Relaxed structures: Si0.1875Ge0.8125/Si0.9375Sn0.0625 on Si(001)

Each layer is strained to the substrate's lattice, and an alloy is one quasirandom cell.

A superlattice of the two layers (Ge39Si55Sn2), relaxed in r2SCAN:
96
Lattice="7.682 0 0 0 7.682 0 0 0 33.8397" pbc="T T T"
Ge 3.843 3.843 0.669
Ge 7.681 3.856 0.675
Ge 3.873 7.68 0.712
Ge 7.652 7.666 0.721
Ge 1.918 3.82 2.138
Ge 5.764 3.877 2.139
Ge 1.919 0.022 2.158
Si 5.765 7.651 2.155
Ge 5.772 1.9 3.54
Si 1.909 1.93 3.572
Ge 1.916 5.753 3.583
Si 5.768 5.784 3.556
Ge 0.017 1.925 5.018
Ge 3.823 1.926 4.969
Ge 3.877 5.759 4.982
Ge 7.647 5.76 5.022
Ge 3.842 0.004 6.424
Si 7.681 0.002 6.42
Ge 3.874 3.839 6.446
Si 7.654 3.841 6.441
Ge 5.791 0.006 7.849
Ge 1.891 7.68 7.847
Ge 1.893 3.844 7.85
Si 5.791 3.836 7.851
Ge 1.912 1.917 9.314
Ge 5.774 1.949 9.284
Ge 5.773 5.734 9.283
Ge 1.912 5.765 9.311
Ge 3.855 1.92 10.749
Ge 3.846 5.76 10.749
Ge 7.671 1.92 10.77
Ge 7.679 5.76 10.77
Ge 0.001 3.84 12.224
Ge 3.84 3.84 12.21
Ge 3.873 7.681 12.219
Ge 7.651 7.681 12.232
Ge 1.923 0.027 13.662
Ge 1.923 3.812 13.681
Ge 5.759 3.866 13.675
Si 5.759 7.658 13.662
Si 1.921 1.913 15.104
Ge 5.76 1.886 15.072
Ge 1.92 5.766 15.1
Si 5.761 5.794 15.067
Ge 0.016 1.909 16.526
Ge 3.824 1.909 16.527
Ge 3.88 5.773 16.516
Ge 7.643 5.773 16.522
Si 3.86 3.847 17.909
Si 7.661 3.843 17.918
Si 3.842 7.676 17.945
Si 7.679 7.68 17.953
Si 1.925 3.853 19.23
Si 5.755 0 19.311
Si 5.755 3.839 19.301
Si 1.925 7.669 19.303
Si 1.934 1.955 20.604
Si 1.92 5.724 20.641
Si 5.746 1.923 20.668
Si 5.758 5.758 20.68
Si 0.025 1.946 21.962
Si 3.813 1.945 22.024
Si 0.018 5.733 22.024
Si 3.818 5.734 22.031
Si 0.111 0.03 23.284
Si 3.72 0 23.335
Si 0.002 3.804 23.397
Si 3.838 3.837 23.446
Si 1.891 0.029 24.779
Sn 5.779 0.026 24.797
Si 1.897 3.818 24.79
Si 5.785 3.805 24.798
Si 1.804 5.764 26.092
Si 1.914 1.927 26.209
Si 5.888 5.634 26.211
Si 5.759 2.038 26.328
Si 0.024 1.945 27.63
Si 3.812 1.952 27.639
Si 0.037 5.736 27.622
Sn 3.814 5.742 27.623
Si 0.004 0.003 28.973
Si 0.04 3.839 29.028
Si 3.841 0.121 29.079
Si 3.808 3.73 29.137
Si 1.9 0.027 30.39
Si 5.786 0.022 30.383
Si 5.787 3.823 30.395
Si 1.898 3.817 30.469
Si 5.762 5.767 31.739
Si 1.892 1.898 31.818
Si 5.794 1.918 31.774
Si 1.922 5.785 31.758
Si 3.858 1.907 33.12
Si 3.844 5.776 33.113
Si 7.68 5.776 33.108
Si 7.667 1.906 33.17
